Relaxed surfaces of LaZn2Pd2 (I4/mmm)

Miller indices refer to the conventional cell with roughly a = 4.2 Å, c = 11.3 Å. A slab's termination, or an adsorbate's site, needn't be the most stable one. Unless it was free, the lattice is the bulk crystal's, which may come from another functional.

A (112) slab (6 La, 12 Pd and 12 Zn atoms), relaxed in r2SCAN:
30
Lattice="5.8434 0 0 0 6.4012 0 0 0 29.8663" pbc="T T F"
Pd 0 4.026 8.123
Zn 1.441 1.987 8.306
Zn 4.402 1.987 8.306
La 2.922 5.227 8.622
Pd 0 0.083 9.101
Pd 2.922 2.452 10.293
La 0 3.684 10.995
Zn 1.467 0.489 11.128
Zn 4.376 0.489 11.128
Pd 2.922 4.821 11.62
Pd 0 1.185 13.091
La 2.922 2.381 13.62
Zn 1.476 5.569 13.622
Zn 4.368 5.569 13.622
Pd 0 3.598 14.26
Pd 2.922 6.27 15.607
La 0 1.086 16.246
Zn 1.446 4.299 16.244
Zn 4.398 4.299 16.244
Pd 2.922 2.282 16.775
Pd 0 5.047 18.246
Zn 1.454 2.979 18.738
Zn 4.389 2.979 18.738
La 2.922 6.185 18.871
Pd 0 1.015 19.574
Pd 2.922 3.384 20.765
La 0 4.641 21.244
Zn 1.48 1.48 21.56
Zn 4.363 1.48 21.56
Pd 2.922 5.843 21.743

A (112) slab with LaZn4 beyond the crystal's formula (8 La, 14 Pd and 18 Zn atoms), relaxed in r2SCAN:
40
Lattice="6.4012 0 0 0 11.6868 0 0 0 24.6671" pbc="T T F"
Zn 3.991 5.84 7.909
Pd 4.001 0.019 8.16
Zn 1.881 7.22 8.287
Zn 1.981 10.224 8.323
Zn 1.976 1.483 8.383
Zn 1.887 4.473 8.352
La 5.218 2.884 8.633
La 5.216 8.815 8.579
Pd 6.238 5.864 8.964
Pd 0.085 11.674 9.131
Pd 2.467 3.005 10.328
Pd 2.467 8.688 10.253
La 3.728 11.665 11.022
Zn 0.545 1.489 11.13
Zn 0.472 4.483 11.056
La 3.699 5.868 11.14
Zn 0.48 7.241 11.057
Zn 0.546 10.169 11.124
Pd 4.864 2.927 11.589
Pd 4.839 8.762 11.575
Pd 1.296 5.847 13.092
Pd 1.271 11.681 13.078
Zn 5.59 1.432 13.537
Zn 5.588 4.439 13.544
La 2.435 8.74 13.528
La 2.406 2.943 13.645
Zn 5.655 7.368 13.61
Zn 5.662 10.125 13.612
Pd 3.667 11.604 14.339
Pd 3.668 5.92 14.415
Pd 6.05 2.934 15.536
Pd 6.298 8.744 15.703
La 0.916 0.038 16.034
La 0.918 5.794 16.088
Zn 4.159 1.438 16.284
Zn 4.153 4.385 16.344
Zn 4.247 10.136 16.315
Zn 4.254 7.388 16.38
Pd 2.133 2.903 16.507
Zn 2.143 8.769 16.759

A (112) slab with LaZn4 beyond the crystal's formula (8 La, 14 Pd and 18 Zn atoms), relaxed in r2SCAN:
40
Lattice="5.8434 0 0 0 12.8023 0 0 0 24.6671" pbc="T T F"
Zn 0 10.275 7.799
Pd 0 4.05 8.256
Zn 1.572 8.354 8.317
Zn 4.272 8.354 8.317
Zn 1.315 1.889 8.406
Zn 4.528 1.889 8.406
La 2.922 11.597 8.568
La 2.922 5.178 8.651
Pd 0 12.532 8.9
Pd 0 6.569 9.185
Pd 2.922 2.425 10.243
Pd 2.922 8.894 10.415
Zn 1.347 0.509 10.985
Zn 4.496 0.509 10.985
La 0 9.989 11.049
La 0 3.828 11.109
Zn 1.522 6.89 11.198
Zn 4.322 6.89 11.198
Pd 2.922 11.351 11.522
Pd 2.922 4.75 11.646
Pd 0 1.384 13.021
Pd 0 7.586 13.146
Zn 1.4 12.047 13.469
Zn 4.444 12.047 13.469
La 2.922 2.306 13.558
La 2.922 8.947 13.619
Zn 1.575 5.625 13.682
Zn 4.269 5.625 13.682
Pd 0 10.043 14.252
Pd 0 3.71 14.424
Pd 2.922 12.367 15.482
Pd 2.922 6.405 15.768
La 0 0.956 16.016
La 0 7.34 16.099
Zn 1.607 4.245 16.261
Zn 4.237 4.245 16.261
Pd 2.922 2.084 16.411
Zn 1.35 10.583 16.35
Zn 4.493 10.583 16.35
Zn 2.922 8.662 16.868

A (112) slab with LaZn2 beyond the crystal's formula (10 La, 18 Pd and 20 Zn atoms), relaxed in r2SCAN:
48
Lattice="5.8434 0 0 0 12.8023 0 0 0 27.2667" pbc="T T F"
Pd 0 3.963 8.266
Zn 1.322 8.495 8.324
Zn 4.521 8.495 8.324
Zn 1.336 1.825 8.508
Zn 4.508 1.825 8.508
La 2.922 11.607 8.605
La 2.922 5.15 8.671
Pd 0 12.473 9.026
Pd 0 6.509 9.084
Pd 2.922 8.947 10.171
Pd 2.922 2.555 10.336
Zn 1.44 0.508 11.005
Zn 4.403 0.508 11.005
La 0 10.09 11.02
La 0 3.831 11.096
Zn 1.494 6.982 11.099
Zn 4.349 6.982 11.099
Pd 2.922 11.271 11.576
Pd 2.922 4.929 11.702
Pd 0 1.231 12.968
Pd 0 7.576 13.082
La 2.922 2.4 13.633
La 2.922 8.802 13.633
Zn 1.466 12.011 13.55
Zn 4.377 12.011 13.55
Zn 1.466 5.592 13.716
Zn 4.377 5.592 13.716
Pd 0 10.028 14.185
Pd 0 3.57 14.298
Pd 2.922 12.674 15.565
Pd 2.922 6.332 15.69
La 0 0.969 16.17
La 0 7.513 16.247
Zn 1.494 10.621 16.167
Zn 4.349 10.621 16.167
Zn 1.44 4.293 16.261
Zn 4.403 4.293 16.261
Pd 2.922 2.246 16.931
Pd 2.922 8.656 17.095
Pd 0 5.13 18.24
Pd 0 11.094 18.183
La 2.922 12.453 18.596
La 2.922 5.996 18.662
Zn 1.336 2.976 18.759
Zn 4.508 2.976 18.759
Zn 1.322 9.109 18.943
Zn 4.521 9.109 18.943
Pd 0 0.838 19.001

A (112) slab with La3Pd2 beyond the crystal's formula (10 La, 16 Pd and 14 Zn atoms), relaxed in r2SCAN:
40
Lattice="8.6672 0 0 0.788 8.6313 0 0 0 24.6671" pbc="T T F"
La 0.471 2.167 7.586
Pd 3.049 2.576 7.885
Zn 7.014 4.76 8.198
Pd 7.768 7.196 8.183
Zn 5.266 6.731 8.336
Zn 2.708 0.058 8.409
La 1.937 5.751 8.595
La 5.723 1.342 8.735
Pd 4.647 4.362 9.012
Pd 0.265 0.036 9.252
Pd 8.476 3.766 9.991
Pd 4.804 8.034 10.522
La 2.619 2.381 10.924
Zn 8.028 1.52 11.1
Zn 6.049 3.723 11.076
Zn 4.13 5.63 11.139
La 7.578 6.856 11.052
Zn 2.378 7.676 11.226
Pd 1.533 5.247 11.543
Pd 5.582 1.261 11.687
Pd 0.919 0.717 12.98
Pd 5.755 5.363 13.125
Zn 4.91 2.934 13.441
Zn 3.158 4.979 13.528
Zn 7.139 0.458 13.568
La 8.378 3.754 13.616
Zn 1.24 6.886 13.591
La 4.669 8.229 13.743
Pd 2.485 2.575 14.145
Pd 7.48 6.843 14.677
Pd 6.235 1.942 15.415
Pd 2.641 6.248 15.655
La 0.778 0.636 15.932
La 5.352 4.858 16.072
Zn 3.792 1.92 16.258
Zn 2.023 3.878 16.331
Pd 8.187 3.413 16.484
Zn 8.942 5.849 16.469
Pd 4.239 8.033 16.783
La 6.818 8.442 17.082

A (112) slab with La2 beyond the crystal's formula (10 La, 16 Pd and 16 Zn atoms), relaxed in r2SCAN:
42
Lattice="6.4012 0 0 0 11.6868 0 0 0 27.2667" pbc="T T F"
Pd 3.989 0 8.212
Zn 1.947 1.42 8.505
Zn 1.947 10.266 8.505
La 5.181 2.706 8.732
La 5.181 8.981 8.732
Pd 0.03 0 9.282
Pd 2.532 3.071 10.283
Pd 2.532 8.616 10.283
Zn 0.499 4.535 10.846
Zn 0.499 7.152 10.846
La 3.714 0 11.14
La 3.683 5.843 11.081
Zn 0.597 1.587 11.185
Zn 0.597 10.099 11.185
Pd 4.921 3.024 11.611
Pd 4.921 8.663 11.611
Pd 1.231 5.843 12.944
Pd 1.156 0 13.086
Zn 5.601 1.569 13.633
La 2.4 3.018 13.633
Zn 5.601 4.443 13.633
Zn 5.601 7.243 13.633
La 2.4 8.669 13.633
Zn 5.601 10.118 13.633
Pd 3.645 0 14.181
Pd 3.57 5.843 14.323
Pd 6.281 3.024 15.656
Pd 6.281 8.663 15.656
La 1.087 0 16.127
Zn 4.204 1.587 16.082
Zn 4.204 10.099 16.082
La 1.118 5.843 16.186
Zn 4.302 4.535 16.421
Zn 4.302 7.152 16.421
Pd 2.269 3.071 16.983
Pd 2.269 8.616 16.983
Pd 4.771 0 17.985
La 6.021 2.706 18.535
La 6.021 8.981 18.535
Zn 2.854 1.42 18.761
Zn 2.854 10.266 18.761
Pd 0.812 0 19.054

A (112) slab with LaZn4 beyond the crystal's formula (6 La, 10 Pd and 14 Zn atoms), relaxed in r2SCAN:
30
Lattice="5.8434 0 0 0 6.4012 0 0 0 29.8663" pbc="T T F"
Zn 0 3.854 7.936
Zn 1.466 1.842 8.399
Zn 4.377 1.842 8.399
La 2.922 5.159 8.611
Pd 0 6.183 8.875
Pd 2.922 2.577 10.367
Zn 1.395 0.549 10.944
Zn 4.448 0.549 10.944
La 0 3.791 11.155
Pd 2.922 4.98 11.658
Pd 0 1.14 13.003
La 2.922 2.323 13.548
Zn 1.462 5.568 13.681
Zn 4.381 5.568 13.681
Pd 0 3.545 14.235
Pd 2.922 6.323 15.632
Zn 1.46 4.3 16.186
Zn 4.384 4.3 16.186
La 0 1.144 16.318
Pd 2.922 2.327 16.863
Pd 0 4.889 18.209
La 2.922 6.078 18.712
Zn 1.526 2.918 18.922
Zn 4.317 2.918 18.922
Pd 0 0.891 19.499
Pd 2.922 3.686 20.992
La 0 4.709 21.255
Zn 1.456 1.626 21.467
Zn 4.388 1.626 21.467
Zn 2.922 6.014 21.93

A (112) slab with La2Pd2 beyond the crystal's formula (10 La, 18 Pd and 16 Zn atoms), relaxed in r2SCAN:
44
Lattice="5.8434 0 0 0 12.8023 0 0 0 28.638" pbc="T T F"
La 0 12.797 8.301
Pd 2.922 0.727 8.503
Pd 0 4.012 9.965
Pd 0 10.634 10.076
Zn 1.587 2.081 10.23
Zn 4.256 2.081 10.23
Zn 1.381 8.504 10.214
Zn 4.462 8.504 10.214
La 2.922 5.296 10.49
La 2.922 11.656 10.646
Pd 0 6.491 10.877
Pd 0 0.322 11.277
Pd 2.922 8.835 12.184
Pd 2.922 2.465 12.374
La 0 3.582 12.835
Zn 1.379 6.946 12.964
Zn 4.464 6.946 12.964
La 0 10.21 13.088
Zn 1.55 0.522 13.295
Zn 4.294 0.522 13.295
Pd 2.922 4.944 13.433
Pd 2.922 11.139 13.662
Pd 0 7.798 14.976
Pd 0 1.191 15.205
Zn 1.372 5.613 15.343
Zn 4.472 5.613 15.343
La 2.922 8.727 15.55
Zn 1.543 11.991 15.674
Zn 4.301 11.991 15.674
La 2.922 2.553 15.803
Pd 0 3.669 16.264
Pd 0 10.102 16.454
Pd 2.922 5.812 17.361
Pd 2.922 12.446 17.761
La 0 7.281 17.992
La 0 0.839 18.148
Zn 1.335 4.054 18.408
Zn 4.509 4.054 18.408
Zn 1.541 10.433 18.424
Zn 4.303 10.433 18.424
Pd 2.922 8.303 18.562
Pd 2.922 2.123 18.673
Pd 0 5.407 20.135
La 2.922 6.14 20.337

A (112) slab with La2Pd2 beyond the crystal's formula (10 La, 18 Pd and 16 Zn atoms), relaxed in r2SCAN:
44
Lattice="5.8434 0 0 0 12.8023 0 0 0 27.2667" pbc="T T F"
Pd 0 3.836 8.257
Zn 1.34 1.704 8.493
Zn 4.504 1.704 8.493
La 2.922 5.063 8.715
La 2.922 11.499 8.718
Pd 0 12.378 9.091
Pd 0 6.342 9.194
Pd 2.922 2.484 10.295
Pd 2.922 8.902 10.33
La 0 9.956 10.996
Zn 1.434 0.468 11.051
Zn 4.409 0.468 11.051
La 0 3.793 11.069
Zn 1.517 6.916 11.097
Zn 4.327 6.916 11.097
Pd 2.922 11.262 11.636
Pd 2.922 4.833 11.716
Pd 0 1.216 13.004
Pd 0 7.592 13.057
La 2.922 2.4 13.633
La 2.922 8.802 13.633
Zn 1.448 11.996 13.581
Zn 4.395 11.996 13.581
Zn 1.448 5.607 13.685
Zn 4.395 5.607 13.685
Pd 0 10.011 14.21
Pd 0 3.584 14.263
Pd 2.922 6.341 15.631
Pd 2.922 12.77 15.551
La 0 1.008 16.198
Zn 1.434 4.333 16.216
Zn 4.409 4.333 16.216
Zn 1.517 10.687 16.169
Zn 4.327 10.687 16.169
La 0 7.647 16.271
Pd 2.922 8.701 16.937
Pd 2.922 2.317 16.971
Pd 0 11.261 18.073
Pd 0 5.225 18.175
La 2.922 6.104 18.549
La 2.922 12.54 18.551
Zn 1.34 3.097 18.774
Zn 4.504 3.097 18.774
Pd 0 0.965 19.01

A (112) slab with La2Zn6 beyond the crystal's formula (10 La, 16 Pd and 22 Zn atoms), relaxed in r2SCAN:
48
Lattice="8.6672 0 0 0.788 8.6313 0 0 0 31.2377" pbc="T T F"
Zn 4.74 8.052 9.944
Zn 4.094 5.589 10.333
Zn 2.323 7.601 10.439
Zn 7.853 1.771 10.488
Zn 5.944 3.578 10.47
La 2.684 2.492 10.578
La 7.648 6.836 10.669
Pd 5.468 1.111 10.965
Pd 1.591 5.26 11.055
Pd 0.817 0.733 12.084
Pd 5.621 5.219 12.354
Zn 7.06 0.56 12.988
Zn 5.037 2.719 13.008
Zn 3.142 4.817 13.042
Zn 1.271 6.956 13.01
La 8.4 3.751 13.065
La 4.591 8.127 13.162
Pd 2.51 2.35 13.571
Pd 7.456 6.743 13.659
Pd 6.547 2.054 14.976
Pd 2.705 6.385 15.026
La 0.788 0.719 15.619
Zn 4.07 1.83 15.566
Zn 2.127 3.952 15.569
La 5.516 5.035 15.619
Zn 8.904 6.118 15.668
Zn 6.961 8.24 15.672
Pd 8.326 3.684 16.212
Pd 4.484 8.016 16.262
Pd 3.575 3.327 17.579
Pd 8.521 7.72 17.667
La 6.44 1.942 18.076
Zn 1.093 3.114 18.227
Zn 7.889 5.253 18.196
La 2.631 6.319 18.172
Zn 5.994 7.35 18.229
Zn 3.183 0.878 18.25
Pd 5.41 4.851 18.884
Pd 0.759 0.705 19.154
Pd 0.773 4.81 20.183
Pd 4.776 0.327 20.273
La 3.384 3.234 20.568
La 8.347 7.578 20.66
Zn 3.178 8.299 20.749
Zn 8.708 2.468 20.798
Zn 5.087 6.492 20.768
Zn 6.937 4.481 20.904
Zn 6.291 2.017 21.293

A (112) slab with LaZn2 beyond the crystal's formula (6 La, 10 Pd and 12 Zn atoms), relaxed in r2SCAN:
28
Lattice="5.8434 0 0 0 6.4012 0 0 0 28.638" pbc="T T F"
Zn 1.291 1.854 7.878
Zn 4.552 1.854 7.878
La 2.922 5.106 8.06
Pd 0 6.118 8.415
Pd 2.922 2.544 9.623
Zn 1.442 0.522 10.421
Zn 4.402 0.522 10.421
La 0 3.767 10.49
Pd 2.922 4.894 11.036
Pd 0 1.179 12.425
La 2.922 2.349 12.961
Zn 1.451 5.571 13.033
Zn 4.393 5.571 13.033
Pd 0 3.564 13.657
Pd 2.922 6.305 14.981
Zn 1.471 4.297 15.605
Zn 4.372 4.297 15.605
La 0 1.119 15.677
Pd 2.922 2.288 16.213
Pd 0 4.974 17.602
La 2.922 6.102 18.148
Zn 1.48 2.945 18.217
Zn 4.364 2.945 18.217
Pd 0 0.923 19.015
Pd 2.922 3.751 20.223
La 0 4.762 20.578
Zn 1.631 1.613 20.76
Zn 4.213 1.613 20.76
